Relaxed structures: Fm-3m NdS(100) on Im-3m Mo(110)

4 cells of NdS(100) on 9 of Mo(110), with [01-1] along [1-12]; the film is strained by +0.9% and −4.9% in the plane and +0.4% along its normal. The learned potential PET-MAD placed the film on the substrate, for up to three pairs of terminations. DFT then relaxed up to 6 Å on each side of the interface, with the rest of the substrate held and the rest of the film rigid, and the same atoms of each slab alone.

The interface (54 Mo, 20 Nd and 20 S atoms), relaxed in r2SCAN+rVV10:
94
Lattice="0 7.713 0 -8.1809 0 0 0 0 40.32" pbc="T T F"
Mo -7.273 1.288 7.306
Mo -4.546 1.288 7.306
Mo -1.819 1.288 7.306
Mo -5.455 3.859 7.306
Mo -2.728 3.859 7.306
Mo -0.001 3.859 7.306
Mo -6.364 6.43 7.306
Mo -3.637 6.43 7.306
Mo -0.91 6.43 7.306
Mo -5.454 0 9.427
Mo -2.727 0 9.427
Mo 0 0 9.427
Mo -6.363 2.571 9.427
Mo -3.636 2.571 9.427
Mo -0.909 2.571 9.427
Mo -7.272 5.142 9.427
Mo -4.545 5.142 9.427
Mo -1.818 5.142 9.427
Mo -7.272 1.286 11.652
Mo -4.545 1.286 11.652
Mo -1.818 1.286 11.652
Mo -5.454 3.857 11.652
Mo -2.727 3.857 11.652
Mo 0 3.857 11.652
Mo -6.363 6.428 11.652
Mo -3.636 6.428 11.652
Mo -0.909 6.428 11.652
Mo -5.46 0.012 13.867
Mo -2.724 0.01 13.879
Mo -0.002 0.011 13.868
Mo -6.363 2.569 13.874
Mo -3.636 2.569 13.872
Mo -0.908 2.564 13.864
Mo -7.276 5.145 13.869
Mo -4.546 5.147 13.856
Mo -1.819 5.142 13.861
Mo -7.264 1.291 16.126
Mo -1.832 1.289 16.135
Mo -8.167 3.849 16.095
Mo -5.451 3.824 16.075
Mo -2.723 3.853 16.059
Mo -6.383 6.433 16.066
Mo -0.928 6.445 16.112
Mo -3.646 6.47 16.054
Mo -4.544 1.294 16.151
Mo -4.548 5.129 18.032
Mo -1.843 5.136 18.134
Mo -0.899 2.604 18.206
Mo -7.236 5.177 18.222
Mo -5.486 7.689 18.292
Mo -0.025 7.689 18.258
Mo -6.366 2.627 18.415
Mo -3.597 2.616 18.389
Mo -2.769 7.656 18.459
S -6.853 7.045 20.491
S -6.79 3.149 20.933
S -2.744 3.149 20.863
Nd -4.758 5.111 20.878
Nd -0.688 1.263 21.043
Nd -0.674 5.102 20.985
S -2.71 7.063 20.967
Nd -4.762 1.226 21.084
Nd -6.821 3.187 23.795
Nd -2.737 3.176 23.786
S -4.777 5.113 23.791
S -0.698 5.106 23.835
Nd -6.832 7.031 23.754
Nd -2.736 7.042 23.808
S -4.789 1.249 23.887
S -0.682 1.256 23.864
Nd -4.785 1.254 26.678
Nd -0.694 1.254 26.678
S -6.83 3.182 26.678
S -2.74 3.182 26.678
Nd -4.785 5.11 26.678
Nd -0.694 5.11 26.678
S -6.83 7.038 26.678
S -2.74 7.038 26.678
S -4.787 1.262 29.628
S -0.697 1.262 29.628
Nd -6.831 3.189 29.644
Nd -2.741 3.189 29.644
S -4.787 5.118 29.628
S -0.697 5.118 29.628
Nd -6.831 7.045 29.644
Nd -2.741 7.045 29.644
Nd -4.788 1.263 32.479
Nd -0.697 1.263 32.479
Nd -4.788 5.119 32.479
Nd -0.697 5.119 32.479
S -6.833 3.192 32.762
S -2.743 3.192 32.762
S -6.833 7.048 32.762
S -2.743 7.048 32.762

The strained slab of Fm-3m NdS(100) alone (20 Nd and 20 S atoms), relaxed in r2SCAN+rVV10:
40
Lattice="0 7.713 0 -8.1809 0 0 0 0 25.6" pbc="T T F"
S -6.882 3.216 6.895
S -2.792 3.216 6.895
S -6.882 7.072 6.895
S -2.792 7.072 6.895
Nd -4.837 1.288 7.277
Nd -0.747 1.288 7.277
Nd -4.837 5.144 7.277
Nd -0.747 5.144 7.277
Nd -6.881 3.215 9.917
Nd -2.791 3.215 9.917
Nd -6.881 7.071 9.917
Nd -2.791 7.071 9.917
S -4.836 1.287 9.991
S -0.746 1.287 9.991
S -4.836 5.143 9.991
S -0.746 5.143 9.991
Nd -4.835 1.285 12.8
Nd -0.745 1.285 12.8
S -6.88 3.213 12.8
S -2.79 3.213 12.8
Nd -4.835 5.141 12.8
Nd -0.745 5.141 12.8
S -6.88 7.069 12.8
S -2.79 7.069 12.8
S -4.838 1.292 15.75
S -0.747 1.292 15.75
S -4.838 5.149 15.75
S -0.747 5.149 15.75
Nd -6.881 3.22 15.766
Nd -2.791 3.22 15.766
Nd -6.881 7.076 15.766
Nd -2.791 7.076 15.766
Nd -4.838 1.293 18.602
Nd -0.748 1.293 18.602
Nd -4.838 5.15 18.602
Nd -0.748 5.15 18.602
S -6.884 3.223 18.884
S -2.793 3.223 18.884
S -6.884 7.079 18.884
S -2.793 7.079 18.884
